Relaxed structures from a DFT study of interstitial F in amorphous In-Ga oxide (In:Ga = 3:1)

They can include metastable forms and reference structures, such as a clean host or a free molecule. Learned potentials proposed many of the starting structures, and made any amorphous part.

A periodic cell (FGa18In54O108, charge -1), relaxed in r2SCAN:
181
Lattice="13.3473 0 0 0 13.3473 0 0 0 13.3473" pbc="T T T"
In 10.174 4.464 0.028
O 10.077 0.388 0.128
In 8.41 12.099 0.088
O 3.644 4.835 0.295
In 7.974 7.024 0.315
Ga 5.531 5.14 0.536
O 7.326 0.594 0.578
O 4.338 0.635 0.785
In 3.763 2.69 0.831
O 1.857 1.621 0.869
O 5.807 3.365 0.944
In 10.378 9.791 0.895
In 0.2 11.013 0.861
F 12.071 12.615 1.105
In 1.886 5.801 1.152
In 3.022 9.099 1.223
O 9.444 6.005 1.322
O 0.016 6.843 1.349
O 6.889 11.092 1.28
O 11.578 3.914 1.452
In 0.065 2.538 1.572
O 6.34 6.422 1.583
In 2.592 13.115 1.643
O 8.901 8.598 1.795
In 7.445 2.318 1.891
O 9.53 11.612 1.867
O 5.032 9.25 2.013
O 3.295 11.149 1.96
O 3.1 7.147 2.245
O 11.959 10.05 2.204
Ga 10.454 13.32 2.152
O 1.243 9.46 2.252
O 11.809 1.387 2.495
O 1.023 4.397 2.482
O 0.84 12.241 2.565
O 9.115 1.167 2.786
In 12.446 5.345 2.838
Ga 9.575 7.138 2.799
In 8.058 10.35 2.928
O 3.636 3.022 2.952
O 8.443 3.83 3.036
In 12.973 8.299 2.957
In 5.12 11.275 2.989
In 5.559 7.536 3.142
In 10.355 2.79 3.294
O 11.309 7.081 3.263
O 1.011 1.846 3.45
O 3.935 13.286 3.488
O 6.343 1.658 3.623
Ga 4.532 1.681 3.76
In 1.877 10.842 3.786
O 11.319 12.507 3.793
In 13.131 0.282 3.878
O 6.864 11.788 3.933
Ga 7.591 5.121 4.028
O 6.869 8.96 3.986
Ga 11.437 10.709 3.986
O 5.811 5.591 4.147
O 11.817 3.913 4.221
O 8.447 6.766 4.164
In 2.449 7.092 4.218
In 1.987 3.453 4.268
O 0.412 6.654 4.272
O 9.709 10.007 4.285
O 12.855 9.685 4.646
O 3.864 10.908 4.753
In 7.13 0.232 4.94
O 4.314 7.733 4.949
O 2.058 9.073 5.082
O 2.787 5.244 5.197
O 1.499 12.507 5.152
O 3.837 1.777 5.549
O 10.104 2.183 5.575
In 3.572 12.891 5.647
O 7.985 4.597 5.743
In 7.551 8.181 5.751
Ga 3.979 9.391 5.809
Ga 9.332 10.946 5.824
O 12.501 0.85 5.855
O 8.769 12.685 5.883
In 4.758 5.7 5.972
O 0.746 3.596 6.117
Ga 8.6 2.982 6.208
In 12.021 3.071 6.164
In 0.324 5.744 6.231
Ga 0.547 9.208 6.154
O 11.053 11.275 6.323
O 5.561 12.91 6.327
In 10.642 0.152 6.544
O 7.206 1.795 6.466
O 5.751 9.558 6.545
O 11.652 5.345 6.601
O 6.322 6.896 6.902
O 8.309 9.927 6.933
In 0.502 12.735 6.948
O 0.45 7.671 7.134
In 5.02 2.213 7.191
O 8.971 7.145 7.237
O 0.413 10.598 7.315
In 6.491 11.339 7.422
O 5.495 4.264 7.454
Ga 10.709 6.538 7.553
O 3.36 9.354 7.597
In 7.693 5.435 7.666
O 3.854 6.478 7.823
O 2.716 12.409 7.778
O 8.742 3.541 8.005
O 0.993 1.118 8.07
O 11.253 8.282 8.095
O 0.903 5.251 8.224
In 5.187 8.308 8.227
In 11.849 10.625 8.182
O 12.131 12.734 8.222
O 11.952 2.734 8.316
In 1.292 3.211 8.339
O 9.737 0.813 8.357
In 7.808 1.509 8.604
O 3.24 2.267 8.639
In 9.032 8.866 8.692
Ga 3.293 10.847 8.695
Ga 2.306 6.264 8.784
O 5.811 1.436 8.92
O 7.485 12.544 8.871
O 5.096 11.125 9.023
Ga 2.482 0.45 9.083
O 10.358 5.613 9.182
In 13.074 7.916 9.194
O 7.018 8.772 9.233
In 4.978 5.242 9.347
O 10.093 10.689 9.384
In 12.651 0.983 9.489
In 10.372 3.491 9.457
O 7.108 5.765 9.669
O 1.671 7.624 9.782
In 9.521 12.633 9.802
O 2.962 4.916 9.922
O 12.759 9.867 10.028
O 4.684 7.468 10.203
O 2.54 10.337 10.281
In 5.837 12.645 10.304
O 3.712 0.141 10.428
O 0.53 2.644 10.375
O 1.012 13.175 10.392
In 4.546 2.119 10.541
O 8.584 2.648 10.454
O 9.682 8.214 10.562
O 11.109 0.404 10.803
O 5.517 3.898 10.818
Ga 10.477 6.576 10.777
O 12.323 6.869 10.911
In 6.706 7.537 10.87
In 2.915 8.409 11.224
In 0.887 11.16 11.245
In 7.523 4.316 11.342
In 10.974 9.85 11.267
O 8.297 12.905 11.431
O 11.174 3.739 11.512
O 6.08 1.087 11.583
Ga 12.865 3.165 11.842
In 2.369 4.59 11.828
O 9.261 5.764 11.93
O 3.066 2.552 12.018
In 1.643 0.913 12.159
In 8.556 1.446 12.24
O 12.344 11.54 12.246
O 5.723 11.788 12.278
O 6.547 5.835 12.441
O 1.91 6.696 12.477
O 7.191 8.584 12.554
O 9.531 10.6 12.553
Ga 11.661 13.324 12.555
In 13.3 7.628 12.683
O 1.093 9.479 12.745
O 12.887 1.472 12.763
O 4.054 8.958 12.803
O 0.645 4.134 12.943
O 11.508 8.635 12.934
Ga 5.715 0.12 13.111
O 1.598 12.319 13.096
O 8.437 3.278 13.232
In 5.803 9.927 13.321

A periodic cell (FGa18In54O108, charge -1), relaxed in HSE06:
181
Lattice="13.3473 0 0 0 13.3473 0 0 0 13.3473" pbc="T T T"
In 10.165 4.467 0.019
O 10.099 0.388 0.116
In 8.434 12.098 0.089
O 3.636 4.817 0.311
In 7.944 7.01 0.32
Ga 5.529 5.125 0.548
O 7.332 0.595 0.574
O 4.34 0.635 0.784
O 1.855 1.62 0.892
In 3.759 2.679 0.855
In 10.376 9.776 0.877
In 0.213 11.023 0.862
O 5.798 3.357 0.979
In 1.881 5.824 1.142
F 12.1 12.634 1.094
O 6.939 11.053 1.239
O 9.41 5.996 1.314
O 0.022 6.857 1.339
In 3.039 9.101 1.259
O 11.585 3.933 1.428
In 0.058 2.543 1.573
O 6.301 6.441 1.572
In 2.608 13.105 1.642
O 8.913 8.594 1.791
In 7.435 2.296 1.917
O 9.555 11.61 1.855
O 5.044 9.254 2.033
O 3.306 11.146 1.976
Ga 10.475 13.327 2.131
O 11.969 10.038 2.166
O 3.069 7.158 2.251
O 1.25 9.473 2.261
O 11.816 1.402 2.49
O 1.016 4.414 2.458
O 0.86 12.249 2.57
O 9.14 1.184 2.743
In 12.441 5.342 2.828
Ga 9.577 7.129 2.787
In 12.983 8.296 2.946
In 8.065 10.353 2.913
O 3.627 2.991 2.978
In 5.107 11.259 3.017
O 8.428 3.814 3.051
O 11.319 7.076 3.216
In 5.587 7.547 3.162
In 10.348 2.788 3.295
O 0.972 1.888 3.464
O 3.925 13.271 3.502
O 6.341 1.617 3.637
Ga 4.531 1.657 3.785
In 1.881 10.851 3.792
O 11.351 12.502 3.762
In 13.135 0.293 3.87
Ga 11.434 10.707 3.92
O 6.86 11.797 3.876
O 6.905 8.951 3.996
Ga 7.61 5.12 4.051
In 1.966 3.491 4.24
O 11.783 3.929 4.213
O 5.838 5.621 4.164
O 8.473 6.756 4.169
In 2.444 7.097 4.223
O 0.415 6.647 4.279
O 9.714 10.039 4.272
O 12.817 9.667 4.629
O 3.855 10.893 4.764
O 4.304 7.74 4.943
In 7.098 0.196 4.972
O 2.037 9.075 5.081
O 2.814 5.245 5.168
O 1.51 12.506 5.161
O 3.885 1.718 5.586
O 10.096 2.193 5.585
In 3.581 12.869 5.668
O 12.486 0.845 5.841
O 7.982 4.585 5.763
In 7.557 8.179 5.765
Ga 3.974 9.383 5.824
Ga 9.337 10.956 5.82
O 8.779 12.694 5.839
In 4.762 5.716 5.969
O 0.727 3.615 6.096
Ga 0.513 9.208 6.137
Ga 8.587 2.967 6.229
In 12.012 3.075 6.151
In 0.307 5.756 6.243
O 5.574 12.82 6.325
O 11.028 11.308 6.366
In 10.634 0.16 6.55
O 7.195 1.781 6.48
O 11.655 5.352 6.618
O 5.749 9.539 6.56
O 6.331 6.892 6.899
O 8.315 9.926 6.925
In 0.495 12.743 6.935
O 0.428 7.68 7.135
In 5.018 2.242 7.211
O 8.973 7.143 7.246
O 0.38 10.604 7.285
O 5.472 4.277 7.442
In 6.485 11.3 7.466
Ga 10.712 6.545 7.568
O 3.367 9.35 7.605
In 7.7 5.442 7.668
O 3.874 6.48 7.842
O 2.713 12.401 7.787
O 8.721 3.539 8.022
O 0.998 1.119 8.058
O 11.253 8.282 8.106
O 0.971 5.237 8.193
In 5.191 8.298 8.234
In 11.846 10.661 8.194
O 12.157 12.753 8.223
O 9.693 0.764 8.348
O 11.894 2.711 8.292
In 1.301 3.203 8.313
In 7.797 1.503 8.619
O 3.231 2.278 8.649
In 9.042 8.872 8.69
Ga 3.284 10.839 8.704
Ga 2.325 6.272 8.806
O 5.81 1.462 8.915
O 7.452 12.525 8.908
O 5.084 11.092 9.046
Ga 2.478 0.452 9.083
O 10.362 5.612 9.188
In 13.081 7.953 9.195
O 7.031 8.749 9.223
In 4.985 5.223 9.343
O 10.091 10.698 9.389
In 12.655 0.997 9.479
In 10.363 3.501 9.46
O 7.092 5.76 9.666
O 1.672 7.633 9.786
In 9.504 12.628 9.817
O 2.991 4.958 9.965
O 12.75 9.89 10.02
O 4.686 7.501 10.214
O 0.494 2.672 10.322
O 2.517 10.333 10.285
In 5.805 12.621 10.318
O 3.735 0.133 10.392
O 1.032 13.204 10.41
O 8.588 2.642 10.461
O 9.694 8.22 10.548
In 4.549 2.102 10.551
O 11.119 0.398 10.781
O 5.531 3.875 10.797
Ga 10.485 6.585 10.775
O 12.33 6.899 10.902
In 6.702 7.529 10.859
In 2.921 8.416 11.231
In 7.525 4.306 11.341
In 10.977 9.846 11.26
In 0.889 11.176 11.253
O 11.174 3.742 11.506
O 8.319 12.917 11.455
O 6.067 1.059 11.576
Ga 12.868 3.178 11.816
In 2.388 4.584 11.844
O 9.27 5.763 11.921
O 3.061 2.534 12.021
In 1.631 0.917 12.189
O 12.362 11.558 12.24
In 8.574 1.448 12.254
O 5.707 11.781 12.287
O 6.548 5.803 12.449
O 1.912 6.709 12.485
O 9.552 10.604 12.546
Ga 11.672 13.33 12.53
O 7.159 8.551 12.552
O 12.899 1.484 12.737
In 13.302 7.647 12.681
O 1.057 9.504 12.746
O 4.025 8.998 12.822
O 0.656 4.136 12.908
O 11.503 8.633 12.916
Ga 5.722 0.114 13.114
O 1.611 12.328 13.106
O 8.44 3.28 13.215
In 5.802 9.923 13.316
